Relaxed point defects in B2CS (I-42d)

Each is one defect in a periodic cell, named by the atoms that it adds and removes. Nearby atoms may have rearranged, and its site needn't be the most stable one. Unless it was free, the lattice is the bulk crystal's, which may come from another functional.

P in place of one S atom (B92C46PS45, charge -1), relaxed in r2SCAN:
184
Lattice="4.1489 8.2978 -8.2013 8.2978 -4.1489 8.2013 6.2233 -10.3722 -4.1007" pbc="T T T"
B 9.333 -4.909 -9.23
B 11.384 -3.358 -9.208
B 9.359 -0.791 -9.208
B 7.263 0.764 -9.221
C 8.29 -4.157 -8.203
C 12.454 -4.155 -8.199
P 10.372 -2.075 -8.2
C 8.289 0.007 -8.199
S 6.22 2.078 -8.199
B 7.534 -5.184 -7.18
B 11.679 -5.179 -7.172
B 9.088 -3.087 -7.193
B 13.208 -3.114 -7.171
B 11.656 -1.062 -7.193
B 7.537 -1.037 -7.173
B 9.063 1.031 -7.172
B 7.525 3.113 -7.173
B 4.907 5.184 -7.179
C 8.303 -6.222 -6.153
C 12.447 -6.223 -6.15
S 6.223 -4.146 -6.152
S 10.364 -4.148 -6.154
S 10.378 -0.001 -6.153
C 4.145 6.215 -6.163
S 14.524 -4.151 -6.149
C 8.288 -2.071 -6.138
C 12.455 -2.078 -6.138
S 6.219 0.001 -6.15
C 8.295 2.075 -6.149
S 6.218 4.15 -6.149
B 7.266 -6.99 -5.128
B 11.411 -6.992 -5.126
B 13.485 -5.455 -5.125
B 9.349 -5.448 -5.132
B 7.258 -2.835 -5.123
B 11.408 -2.847 -5.129
B 5.184 -1.303 -5.126
B 9.337 -1.303 -5.131
B 13.487 -1.317 -5.121
B 7.257 1.305 -5.125
B 11.395 1.297 -5.131
B 5.181 2.849 -5.123
B 9.331 2.843 -5.121
B 7.257 5.459 -5.122
S 8.3 -8.298 -4.101
C 6.226 -6.219 -4.106
C 10.374 -6.224 -4.099
C 14.52 -6.225 -4.101
S 12.448 -4.152 -4.1
S 16.599 -4.151 -4.1
S 8.299 -4.146 -4.101
C 6.217 -2.072 -4.096
C 10.371 -2.074 -4.1
C 14.526 -2.077 -4.095
S 4.146 0.001 -4.1
S 8.296 0.002 -4.101
S 12.444 -0.002 -4.1
C 6.219 2.076 -4.1
C 10.37 2.074 -4.097
S 8.297 4.147 -4.1
S 4.148 4.154 -4.101
B 6.995 -9.337 -3.072
B 11.14 -9.334 -3.076
B 5.464 -7.258 -3.079
B 9.604 -7.26 -3.076
B 13.752 -7.262 -3.075
B 17.898 -7.259 -3.07
B 6.997 -5.183 -3.079
B 11.146 -5.187 -3.075
B 15.297 -5.2 -3.069
B 5.45 -3.112 -3.075
B 9.604 -3.113 -3.078
B 13.755 -3.118 -3.074
B 2.842 -1.038 -3.077
B 6.992 -1.034 -3.076
B 11.141 -1.038 -3.077
B 5.451 1.039 -3.075
B 9.598 1.035 -3.076
B 2.846 3.116 -3.081
B 6.991 3.112 -3.076
B 11.14 3.109 -3.074
B 9.6 5.184 -3.073
C 6.227 -8.289 -2.063
C 10.372 -8.298 -2.051
C 14.52 -8.299 -2.051
S 8.299 -6.221 -2.052
C 6.222 -4.149 -2.052
C 10.373 -4.149 -2.051
S 8.295 -2.075 -2.052
S 12.447 -2.076 -2.051
C 2.073 0 -2.051
C 6.221 0.001 -2.05
C 10.369 -0.001 -2.051
S 4.148 2.077 -2.051
S 12.445 2.072 -2.05
S 8.296 -10.379 -2.048
S 4.152 -6.224 -2.048
S 12.448 -6.225 -2.049
S 16.596 -6.217 -2.047
C 14.522 -4.153 -2.048
S 4.145 -2.075 -2.05
C 14.52 -0.001 -2.05
S 8.296 2.074 -2.05
C 10.372 4.147 -2.049
B 9.328 -9.066 -1.028
B 13.484 -9.068 -1.025
B 7.262 -7.537 -1.029
B 11.409 -7.53 -1.026
B 15.565 -7.531 -1.029
B 5.188 -4.923 -1.023
B 9.335 -4.921 -1.028
B 13.488 -4.922 -1.02
B 3.107 -3.378 -1.022
B 7.258 -3.38 -1.026
B 11.41 -3.38 -1.026
B 1.036 -0.771 -1.024
B 5.184 -0.769 -1.026
B 9.332 -0.772 -1.027
B 13.482 -0.773 -1.024
B 3.111 0.773 -1.027
B 7.259 0.771 -1.025
B 11.405 0.769 -1.025
B 9.334 3.376 -1.024
S 10.368 -10.373 0
S 14.517 -10.375 0
C 8.304 -8.289 -0.001
C 12.446 -8.299 0.001
S 6.221 -6.227 0.001
S 10.374 -6.222 0
S 14.524 -6.224 0.001
C 4.147 -4.148 0
C 8.296 -4.15 -0.002
C 12.446 -4.148 0.001
S 2.071 -2.074 0.001
S 6.22 -2.074 0
S 10.37 -2.076 -0.001
C 4.149 0.002 -0.003
C 8.295 -0.002 -0.001
C 12.442 -0.004 -0.005
S 6.223 2.074 0.001
S 10.369 2.074 0.001
B 13.216 -11.41 1.022
B 11.674 -9.339 1.023
B 9.061 -7.263 1.022
B 13.22 -7.259 1.022
B 7.523 -5.19 1.021
B 11.676 -5.188 1.022
B 4.913 -3.11 1.027
B 9.065 -3.113 1.023
B 13.216 -3.111 1.027
B 3.372 -1.024 1.031
B 7.524 -1.038 1.025
B 11.672 -1.037 1.025
B 9.066 1.035 1.024
S 10.37 -8.301 2.05
S 10.369 -4.15 2.05
C 8.294 -2.076 2.049
S 10.368 -0.002 2.049
S 14.521 -12.447 2.051
C 12.446 -10.374 2.05
C 8.292 -6.224 2.051
C 12.445 -6.224 2.05
S 6.22 -4.15 2.051
C 4.147 -2.071 2.05
C 12.443 -2.073 2.05
S 6.221 -0.001 2.051
B 13.484 -13.753 3.078
B 11.413 -11.147 3.08
B 13.488 -9.601 3.07
B 11.406 -6.997 3.073
B 9.33 -5.458 3.074
B 7.257 -2.847 3.074
B 11.407 -2.845 3.075
B 5.182 -1.304 3.08
B 9.332 -1.304 3.073
S 12.446 -8.299 4.099
C 10.369 -6.224 4.1
S 8.295 -4.15 4.101
C 6.221 -2.077 4.102
C 10.37 -2.074 4.1
B 11.146 -9.339 5.131
B 9.599 -7.265 5.124
B 9.6 -3.111 5.125
C 8.297 -4.15 8.201

P in place of one S atom (B92C46PS45, atomic moments summing to 0.8 μB), loosely relaxed in r2SCAN:
184
Lattice="4.1489 8.2978 -8.2013 8.2978 -4.1489 8.2013 6.2233 -10.3722 -4.1007" pbc="T T T"
B 9.329 -4.911 -9.232
B 11.381 -3.358 -9.224
B 9.341 -0.784 -9.218
B 7.259 0.765 -9.226
C 8.289 -4.153 -8.204
C 12.458 -4.153 -8.198
P 10.378 -2.08 -8.197
C 8.295 0.004 -8.194
S 6.224 2.074 -8.201
B 7.525 -5.185 -7.179
B 11.67 -5.176 -7.175
B 9.073 -3.086 -7.195
B 13.211 -3.11 -7.176
B 11.65 -1.056 -7.191
B 7.52 -1.035 -7.172
B 9.067 1.032 -7.172
B 7.526 3.112 -7.174
B 4.91 5.182 -7.184
C 8.301 -6.22 -6.154
S 6.224 -4.146 -6.151
S 10.366 -4.141 -6.156
S 6.222 4.151 -6.152
C 4.147 6.212 -6.164
C 12.447 -6.223 -6.15
S 14.526 -4.15 -6.149
C 8.288 -2.073 -6.14
C 12.462 -2.08 -6.133
S 6.219 0.002 -6.148
S 10.383 -0.001 -6.15
C 8.298 2.074 -6.146
B 7.263 -6.993 -5.127
B 11.407 -6.992 -5.125
B 13.479 -5.452 -5.13
B 9.339 -5.449 -5.129
B 7.252 -2.837 -5.12
B 11.405 -2.844 -5.13
B 5.183 -1.304 -5.124
B 9.332 -1.303 -5.131
B 13.487 -1.312 -5.122
B 7.259 1.306 -5.125
B 11.4 1.303 -5.128
B 5.183 2.85 -5.126
B 9.334 2.844 -5.124
B 7.256 5.46 -5.127
S 8.302 -8.298 -4.102
C 6.228 -6.221 -4.104
C 10.373 -6.221 -4.101
C 14.521 -6.222 -4.102
S 12.446 -4.151 -4.1
S 16.6 -4.153 -4.099
S 8.297 -4.147 -4.102
C 6.218 -2.073 -4.096
C 10.373 -2.073 -4.1
C 14.53 -2.078 -4.092
S 4.147 0.001 -4.101
S 8.298 0.001 -4.101
S 12.448 -0.003 -4.1
C 6.221 2.077 -4.1
C 10.373 2.076 -4.095
S 8.298 4.147 -4.1
S 4.147 4.155 -4.102
B 7.001 -9.336 -3.076
B 11.142 -9.335 -3.077
B 5.452 -7.263 -3.08
B 9.6 -7.261 -3.073
B 13.747 -7.261 -3.076
B 17.895 -7.26 -3.077
B 6.996 -5.186 -3.076
B 11.142 -5.187 -3.075
B 15.291 -5.192 -3.079
B 5.451 -3.113 -3.073
B 9.599 -3.112 -3.077
B 13.745 -3.116 -3.076
B 2.844 -1.038 -3.076
B 6.992 -1.035 -3.076
B 11.141 -1.036 -3.078
B 5.452 1.04 -3.075
B 9.599 1.038 -3.076
B 2.845 3.116 -3.079
B 6.991 3.115 -3.078
B 11.143 3.112 -3.075
B 9.598 5.184 -3.076
C 6.235 -8.297 -2.054
C 10.376 -8.298 -2.052
C 14.519 -8.298 -2.052
S 8.299 -6.221 -2.05
C 10.374 -4.148 -2.052
S 8.296 -2.075 -2.05
S 12.448 -2.076 -2.051
C 2.075 0 -2.051
C 6.223 0.001 -2.051
S 4.149 2.077 -2.052
S 8.297 2.076 -2.051
S 8.301 -10.381 -2.049
S 4.155 -6.229 -2.045
S 12.446 -6.224 -2.049
S 16.599 -6.216 -2.047
C 6.225 -4.151 -2.05
C 14.525 -4.154 -2.047
S 4.147 -2.076 -2.048
C 10.371 -0.002 -2.05
C 14.523 -0.003 -2.047
S 12.447 2.072 -2.049
C 10.375 4.148 -2.047
B 9.329 -9.065 -1.028
B 13.482 -9.07 -1.024
B 7.264 -7.536 -1.028
B 11.408 -7.529 -1.024
B 15.557 -7.531 -1.028
B 5.188 -4.922 -1.022
B 9.335 -4.921 -1.025
B 13.482 -4.92 -1.022
B 3.111 -3.379 -1.023
B 7.26 -3.381 -1.025
B 11.408 -3.38 -1.026
B 1.039 -0.77 -1.026
B 5.186 -0.768 -1.027
B 9.332 -0.771 -1.026
B 13.481 -0.772 -1.028
B 3.114 0.771 -1.028
B 7.259 0.771 -1.026
B 11.406 0.769 -1.028
B 9.332 3.379 -1.027
S 10.372 -10.372 0.001
S 14.517 -10.375 0.001
C 8.311 -8.286 -0.002
C 12.446 -8.297 -0.001
S 6.226 -6.229 0.003
S 10.377 -6.22 0.003
S 14.522 -6.224 0
C 4.149 -4.151 0.003
C 8.298 -4.15 -0.001
C 12.448 -4.146 0
S 2.074 -2.075 0.002
S 6.222 -2.075 -0.001
S 10.37 -2.076 -0.001
C 0.005 0 0.001
C 4.152 0.001 -0.004
C 8.295 0 0
C 12.444 -0.005 -0.004
S 6.223 2.075 0
S 10.369 2.075 -0.001
B 13.217 -11.412 1.023
B 11.672 -9.338 1.026
B 9.065 -7.261 1.021
B 13.215 -7.261 1.026
B 7.528 -5.19 1.024
B 11.676 -5.186 1.025
B 4.917 -3.111 1.025
B 9.066 -3.114 1.025
B 13.216 -3.109 1.025
B 3.376 -1.029 1.024
B 7.525 -1.039 1.025
B 11.672 -1.038 1.024
B 9.065 1.036 1.024
C 8.296 -2.076 2.049
S 10.369 -0.002 2.049
S 14.522 -12.447 2.051
C 12.45 -10.375 2.052
S 10.372 -8.3 2.053
C 8.298 -6.226 2.052
C 12.446 -6.223 2.05
S 6.223 -4.152 2.05
S 10.371 -4.15 2.051
C 4.149 -2.074 2.052
C 12.445 -2.073 2.051
S 6.222 0 2.051
B 13.486 -13.754 3.075
B 11.409 -11.144 3.076
B 13.485 -9.603 3.073
B 11.407 -6.996 3.074
B 9.333 -5.457 3.075
B 7.258 -2.846 3.074
B 11.407 -2.843 3.075
B 5.184 -1.306 3.076
B 9.333 -1.305 3.074
S 12.448 -8.3 4.103
C 10.373 -6.225 4.101
S 8.297 -4.15 4.101
C 6.223 -2.076 4.101
C 10.371 -2.073 4.1
B 11.145 -9.337 5.129
B 9.6 -7.263 5.124
B 9.602 -3.111 5.125

Be in place of one B atom (B47BeC24S24, charge +1, atomic moments summing to 1.5 μB), loosely relaxed in r2SCAN:
96
Lattice="-6.2233 -6.2233 -4.1007 6.2233 -6.2233 -4.1007 4.1489 -4.1489 8.2013" pbc="T T T"
Be 0.744 -11.409 -7.175
C -0.091 -10.252 -6.028
B -1.048 -11.142 -5.1
B 1.049 -9.584 -5.103
S 0.01 -12.444 -4.096
C 2.08 -10.375 -4.097
S -4.147 -8.296 -4.101
S -0.004 -8.279 -4.083
S 4.143 -8.306 -4.111
C -2.076 -6.224 -4.098
C 2.076 -6.224 -4.102
B 2.848 -13.486 -3.075
B 1.309 -11.409 -3.068
B -1.297 -9.339 -3.07
B 2.85 -9.337 -3.066
B -2.833 -7.264 -3.071
B 1.31 -7.253 -3.068
B 5.465 -7.265 -3.07
B -1.296 -5.186 -3.08
B 2.846 -5.185 -3.078
S 4.155 -10.375 -2.052
C 2.079 -8.295 -2.051
C 6.23 -8.298 -2.053
S 4.151 -6.219 -2.053
C -2.078 -4.15 -2.06
C 2.075 -4.15 -2.051
C 2.081 -12.448 -2.048
S 0.004 -10.374 -2.046
C -2.07 -8.299 -2.043
S -4.127 -6.251 -2.026
S 0.001 -6.22 -2.048
B 1.042 -13.217 -1.03
B 3.118 -11.678 -1.027
B -3.108 -9.074 -1.025
B 1.04 -9.066 -1.026
B 5.191 -9.069 -1.028
B -1.033 -7.527 -1.025
B 3.117 -7.531 -1.023
B 7.28 -7.535 -1.019
B -3.101 -4.923 -1.023
B 1.041 -4.919 -1.027
B -1.029 -3.376 -1.025
B 3.107 -3.38 -1.026
C 4.156 -12.449 0
S -2.069 -10.375 -0.005
S 2.079 -10.37 -0.005
S 6.225 -10.373 -0.005
C 0.002 -8.297 -0.003
C 4.156 -8.296 -0.004
S -2.069 -6.222 0.003
S 2.079 -6.223 -0.001
C 0.003 -4.148 -0.005
C 4.127 -4.139 0.024
B 3.387 -13.48 1.016
B 0.775 -11.409 1.016
B 4.921 -11.408 1.02
B -0.768 -9.337 1.021
B 3.386 -9.336 1.019
B 7.525 -9.339 1.018
B 0.774 -7.26 1.019
B 4.924 -7.261 1.024
B -0.763 -5.182 1.017
B 3.373 -5.192 1.034
B 0.774 -3.112 1.019
S 6.224 -12.449 2.047
C 0 -10.371 2.044
C 4.155 -10.37 2.048
C 8.278 -10.388 2.027
S -2.069 -8.303 2.044
S 2.081 -8.301 2.039
S 6.228 -8.3 2.048
C 0.002 -6.215 2.036
S 2.065 -12.441 2.059
C 4.151 -6.226 2.05
S 2.073 -4.147 2.051
B 9.325 -9.609 3.05
B -1.033 -11.162 3.052
B 3.12 -11.143 3.066
B 7.257 -11.146 3.077
B 1.047 -9.601 3.069
B 5.19 -9.601 3.072
B -1.02 -6.988 3.064
B 3.114 -7 3.07
B 5.189 -5.459 3.073
B 1.041 -5.448 3.07
S 0.019 -8.271 4.072
S 4.153 -8.302 4.095
S 8.302 -8.305 4.099
C 2.077 -6.224 4.089
C 6.227 -6.226 4.097
C 2.076 -2.084 4.109
B 1.315 -7.259 5.117
B 5.458 -7.268 5.115
B 2.849 -5.185 5.118
S 4.145 -6.244 6.127
C 4.063 -4.264 8.084

Be in place of one B atom (B91BeC46S46, charge -1), relaxed in r2SCAN:
184
Lattice="4.1489 8.2978 -8.2013 8.2978 -4.1489 8.2013 6.2233 -10.3722 -4.1007" pbc="T T T"
B 9.339 -4.909 -9.234
B 11.432 -3.378 -9.228
B 9.321 -0.726 -9.209
B 7.254 0.774 -9.225
C 12.45 -4.159 -8.193
C 8.3 -4.141 -8.208
S 10.374 -2.067 -8.21
C 8.276 0.008 -8.182
S 6.216 2.076 -8.197
B 7.534 -5.179 -7.183
B 11.68 -5.191 -7.173
B 9.074 -3.102 -7.185
B 13.221 -3.117 -7.174
B 7.517 -1.035 -7.17
B 11.677 -1.043 -7.181
B 9.061 1.046 -7.173
B 7.523 3.115 -7.175
B 4.917 5.191 -7.183
C 8.301 -6.214 -6.162
S 10.372 -4.147 -6.154
C 8.295 -2.073 -6.152
C 12.447 -2.079 -6.153
S 10.368 -0.002 -6.155
S 6.219 4.149 -6.153
C 4.156 6.226 -6.155
C 12.447 -6.227 -6.15
S 6.224 -4.15 -6.149
S 14.524 -4.151 -6.147
S 6.214 -0.001 -6.147
C 8.292 2.078 -6.148
B 7.283 -6.993 -5.124
B 11.41 -6.994 -5.126
B 9.34 -5.452 -5.13
B 13.485 -5.455 -5.126
B 7.261 -2.847 -5.126
B 11.41 -2.847 -5.128
B 5.18 -1.304 -5.124
B 9.335 -1.305 -5.129
B 13.483 -1.312 -5.128
B 7.257 1.305 -5.127
B 11.404 1.298 -5.13
B 5.184 2.846 -5.128
B 9.331 2.845 -5.126
B 7.262 5.449 -5.126
S 8.335 -8.272 -4.12
C 6.232 -6.226 -4.095
C 10.382 -6.212 -4.101
C 14.518 -6.224 -4.1
S 16.602 -4.158 -4.098
S 8.297 -4.15 -4.1
S 12.45 -4.147 -4.099
C 6.22 -2.075 -4.102
C 10.37 -2.077 -4.102
C 14.521 -2.071 -4.097
S 4.143 -0.003 -4.1
S 8.293 -0.003 -4.103
S 12.446 -0.01 -4.109
C 6.221 2.074 -4.104
C 10.366 2.068 -4.106
S 8.291 4.147 -4.102
S 4.149 4.151 -4.103
Be 6.946 -9.335 -3.075
B 11.139 -9.337 -3.075
B 9.608 -7.26 -3.092
B 13.751 -7.263 -3.077
B 17.914 -7.262 -3.1
B 6.995 -5.191 -3.068
B 11.147 -5.181 -3.077
B 15.296 -5.186 -3.076
B 5.45 -3.112 -3.074
B 9.6 -3.116 -3.078
B 13.752 -3.111 -3.076
B 2.837 -1.039 -3.074
B 6.989 -1.039 -3.077
B 11.14 -1.041 -3.078
B 5.449 1.041 -3.078
B 9.598 1.032 -3.078
B 2.846 3.113 -3.08
B 6.991 3.109 -3.076
B 11.134 3.1 -3.08
B 9.594 5.182 -3.081
B 5.468 -7.261 -3.05
C 10.375 -8.298 -2.051
C 14.52 -8.301 -2.053
S 4.129 -6.21 -2.051
S 8.296 -6.227 -2.051
S 16.6 -6.214 -2.054
S 8.294 -2.079 -2.053
C 2.071 -0.001 -2.053
C 6.219 -0.001 -2.054
C 10.366 -0.007 -2.053
S 12.441 2.05 -2.07
S 4.155 2.071 -2.057
S 8.292 2.069 -2.054
C 10.352 4.14 -2.07
S 8.336 -10.397 -2.03
C 6.165 -8.214 -1.967
S 12.446 -6.225 -2.049
C 10.37 -4.15 -2.049
C 6.22 -4.149 -2.049
C 14.517 -4.149 -2.05
S 4.145 -2.074 -2.049
S 12.443 -2.075 -2.048
C 14.509 0.009 -2.05
B 9.336 -9.08 -1.024
B 13.485 -9.069 -1.024
B 7.246 -7.524 -1.01
B 11.409 -7.535 -1.025
B 15.565 -7.522 -1.038
B 5.179 -4.918 -1.024
B 9.328 -4.926 -1.029
B 13.482 -4.92 -1.025
B 3.1 -3.372 -1.019
B 7.257 -3.382 -1.023
B 11.405 -3.381 -1.025
B 5.182 -0.769 -1.024
B 9.328 -0.776 -1.028
B 13.478 -0.767 -1.024
B 3.11 0.779 -1.024
B 7.255 0.765 -1.027
B 11.402 0.767 -1.028
B 9.329 3.373 -1.027
C 12.386 4.065 -0.081
S 10.383 -10.37 0.009
S 14.522 -10.372 0.003
C 8.297 -8.299 0.004
C 12.447 -8.302 0.004
S 6.222 -6.199 0.017
S 10.37 -6.226 0.001
S 14.52 -6.225 -0.001
C 8.294 -4.152 0.002
C 12.441 -4.151 0
C 4.142 -4.146 0.001
S 2.071 -2.069 0.003
S 6.219 -2.078 0.001
S 10.368 -2.076 0.002
C 4.15 -0.002 0.002
C 8.287 -0.011 -0.002
C 12.44 -0.001 0
S 6.222 2.072 0
S 10.351 2.059 0
B 13.224 -11.417 1.037
B 11.682 -9.345 1.031
B 9.064 -7.264 1.026
B 13.217 -7.262 1.026
B 7.517 -5.182 1.034
B 11.672 -5.19 1.025
B 4.921 -3.118 1.028
B 9.063 -3.114 1.025
B 13.211 -3.112 1.024
B 3.384 -1.039 1.045
B 7.522 -1.044 1.025
B 11.672 -1.036 1.026
B 9.06 1.033 1.012
C 12.442 -2.075 2.05
S 10.368 0.001 2.05
S 14.524 -12.453 2.059
C 12.453 -10.376 2.06
S 10.374 -8.301 2.052
C 8.295 -6.225 2.051
C 12.444 -6.226 2.05
S 10.367 -4.152 2.05
S 6.227 -4.144 2.058
C 4.16 -2.086 2.053
C 8.295 -2.077 2.052
S 6.224 -0.003 2.052
B 13.47 -13.797 3.058
B 11.418 -11.147 3.089
B 13.49 -9.611 3.085
B 11.407 -6.996 3.077
B 9.33 -5.457 3.077
B 7.259 -2.845 3.082
B 11.405 -2.846 3.075
B 5.19 -1.308 3.08
B 9.333 -1.304 3.075
S 12.445 -8.298 4.105
C 10.367 -6.227 4.1
S 8.295 -4.151 4.103
C 6.225 -2.074 4.108
C 10.37 -2.075 4.099
B 11.135 -9.332 5.14
B 9.587 -7.266 5.119
B 9.6 -3.109 5.13
B 9.317 -4.925 7.163

Be in place of one B atom (B91BeC46S46, atomic moments summing to 0.7 μB), loosely relaxed in r2SCAN:
184
Lattice="4.1489 8.2978 -8.2013 8.2978 -4.1489 8.2013 6.2233 -10.3722 -4.1007" pbc="T T T"
B 9.338 -4.912 -9.229
B 11.428 -3.379 -9.222
B 9.312 -0.731 -9.204
B 7.251 0.774 -9.225
C 12.449 -4.156 -8.192
C 8.299 -4.14 -8.206
S 10.373 -2.064 -8.206
C 8.27 0.008 -8.178
S 6.215 2.08 -8.197
B 7.532 -5.179 -7.181
B 11.68 -5.19 -7.172
B 9.071 -3.103 -7.181
B 13.219 -3.114 -7.174
B 7.513 -1.035 -7.166
B 11.675 -1.039 -7.178
B 9.061 1.044 -7.174
B 7.525 3.115 -7.178
B 4.916 5.192 -7.182
C 8.3 -6.213 -6.161
C 12.448 -6.225 -6.15
S 10.372 -4.146 -6.154
S 14.521 -4.147 -6.151
C 12.447 -2.075 -6.152
S 10.369 0.001 -6.153
S 6.218 4.153 -6.152
C 4.154 6.23 -6.153
S 6.224 -4.148 -6.148
C 8.295 -2.071 -6.15
S 6.215 0.001 -6.146
C 8.293 2.08 -6.149
B 7.279 -6.989 -5.127
B 11.413 -6.993 -5.126
B 9.339 -5.451 -5.129
B 13.483 -5.453 -5.126
B 7.261 -2.845 -5.125
B 11.409 -2.845 -5.128
B 5.183 -1.304 -5.124
B 9.335 -1.304 -5.127
B 13.485 -1.307 -5.129
B 7.259 1.306 -5.128
B 11.406 1.302 -5.13
B 5.185 2.847 -5.129
B 9.332 2.849 -5.128
B 7.261 5.452 -5.128
S 8.337 -8.271 -4.129
C 6.23 -6.225 -4.096
C 10.382 -6.214 -4.103
C 14.517 -6.223 -4.101
S 16.594 -4.155 -4.101
S 8.298 -4.149 -4.1
S 12.448 -4.146 -4.101
C 6.222 -2.073 -4.1
C 10.371 -2.075 -4.102
C 14.521 -2.071 -4.098
S 4.147 0 -4.102
S 8.296 0.001 -4.102
S 12.445 -0.004 -4.107
C 6.224 2.076 -4.105
C 10.367 2.072 -4.106
S 4.15 4.153 -4.102
S 8.291 4.151 -4.104
Be 7.001 -9.319 -3.054
B 11.148 -9.335 -3.074
B 5.457 -7.257 -3.061
B 9.616 -7.258 -3.086
B 13.749 -7.26 -3.074
B 17.904 -7.257 -3.077
B 6.996 -5.189 -3.071
B 11.147 -5.182 -3.076
B 15.293 -5.185 -3.076
B 5.454 -3.111 -3.075
B 9.602 -3.114 -3.077
B 13.749 -3.11 -3.077
B 2.846 -1.036 -3.078
B 6.995 -1.037 -3.076
B 11.143 -1.038 -3.078
B 5.454 1.041 -3.08
B 9.6 1.036 -3.077
B 2.846 3.114 -3.08
B 6.991 3.113 -3.078
B 11.136 3.11 -3.082
B 9.587 5.189 -3.088
C 10.376 -8.298 -2.052
C 14.519 -8.298 -2.051
S 4.127 -6.21 -2.051
S 8.297 -6.23 -2.052
S 16.593 -6.214 -2.05
C 10.37 -4.15 -2.05
S 4.147 -2.072 -2.051
S 8.297 -2.077 -2.052
C 2.076 0.002 -2.056
C 6.222 0.001 -2.054
C 10.367 -0.003 -2.054
C 14.511 0.01 -2.05
S 4.159 2.072 -2.06
S 8.293 2.072 -2.055
S 12.437 2.06 -2.066
C 10.342 4.143 -2.076
S 8.339 -10.402 -2.024
C 6.14 -8.213 -1.967
S 12.446 -6.224 -2.049
C 6.222 -4.148 -2.05
C 14.515 -4.148 -2.05
S 12.443 -2.073 -2.049
B 9.347 -9.072 -1.017
B 13.484 -9.068 -1.022
B 7.259 -7.529 -1.014
B 11.412 -7.53 -1.022
B 15.559 -7.524 -1.03
B 5.182 -4.918 -1.027
B 9.333 -4.923 -1.025
B 13.482 -4.918 -1.023
B 3.106 -3.372 -1.025
B 7.26 -3.381 -1.024
B 11.406 -3.38 -1.025
B 5.187 -0.767 -1.025
B 9.332 -0.774 -1.026
B 13.479 -0.766 -1.026
B 3.123 0.777 -1.03
B 7.259 0.769 -1.026
B 11.405 0.773 -1.024
B 9.326 3.377 -1.027
C 12.358 4.049 -0.102
S 10.385 -10.368 0.01
S 14.523 -10.37 0.002
C 8.299 -8.3 0.002
C 12.448 -8.3 0.005
S 6.218 -6.206 0.012
S 10.371 -6.225 0.002
S 14.518 -6.223 0.002
C 8.296 -4.151 0.002
C 4.143 -4.144 0
C 12.442 -4.149 0.001
S 2.072 -2.066 0.003
S 6.223 -2.076 0
S 10.37 -2.074 0.001
C 4.152 0.001 0.002
C 8.292 -0.007 -0.004
C 12.441 0.003 0.001
S 6.225 2.074 0.001
S 10.351 2.066 0
B 13.22 -11.412 1.032
B 11.683 -9.341 1.032
B 9.068 -7.263 1.027
B 13.216 -7.261 1.028
B 7.523 -5.183 1.031
B 11.675 -5.187 1.026
B 4.924 -3.116 1.026
B 9.065 -3.113 1.025
B 13.212 -3.112 1.025
B 3.392 -1.038 1.04
B 7.524 -1.04 1.027
B 11.672 -1.036 1.025
B 9.059 1.033 1.023
C 8.296 -6.224 2.05
S 14.522 -12.452 2.054
C 12.453 -10.374 2.058
S 10.374 -8.299 2.053
C 12.445 -6.223 2.052
S 10.369 -4.15 2.05
S 6.226 -4.144 2.055
C 4.16 -2.082 2.051
C 8.297 -2.075 2.051
C 12.443 -2.072 2.05
S 6.226 0 2.052
S 10.369 0.003 2.051
B 13.461 -13.777 3.053
B 11.412 -11.143 3.081
B 13.49 -9.608 3.082
B 11.409 -6.993 3.076
B 9.332 -5.455 3.074
B 7.258 -2.843 3.078
B 11.407 -2.845 3.074
B 5.19 -1.305 3.077
B 9.333 -1.303 3.076
S 12.446 -8.296 4.104
C 10.37 -6.223 4.1
S 8.295 -4.149 4.102
C 6.223 -2.071 4.104
C 10.371 -2.074 4.099
B 11.136 -9.329 5.133
B 9.595 -7.261 5.118
B 9.598 -3.111 5.125
B 9.336 -4.918 7.163
